Relaxed surfaces of ThTa2O4N2 (C2/m)

Miller indices refer to the conventional cell with roughly a = 10.1 Å, b = 3.9 Å, c = 7.2 Å, beta = 118.8°. A slab's termination, or an adsorbate's site, needn't be the most stable one. Unless it was free, the lattice is the bulk crystal's, which may come from another functional.

A (10-1) slab (6 N, 12 O, 6 Ta and 3 Th atoms), relaxed in r2SCAN+rVV10:
27
Lattice="3.9397 0 0 0 9.0043 0 0 0 24.8485" pbc="T T F"
O 0 1.153 7.836
N 1.97 7.742 8.079
O 0 4.141 8.514
Ta 0 8.287 8.496
Th 1.97 5.429 9.097
Ta 0 2.355 9.331
O 0 6.591 9.552
N 1.97 2.754 9.707
O 0 0.266 10.112
O 1.97 5.014 11.329
N 0 2.574 11.47
Ta 1.97 2.96 11.785
O 1.97 7.729 12.071
Th 0 0 12.424
O 1.97 1.276 12.777
Ta 1.97 6.044 13.064
N 0 6.43 13.379
O 1.97 3.99 13.52
O 0 8.738 14.736
N 1.97 6.25 15.141
O 0 2.413 15.296
Ta 0 6.65 15.517
Th 1.97 3.575 15.752
O 0 4.863 16.335
Ta 0 0.717 16.352
N 1.97 1.262 16.77
O 0 7.851 17.013
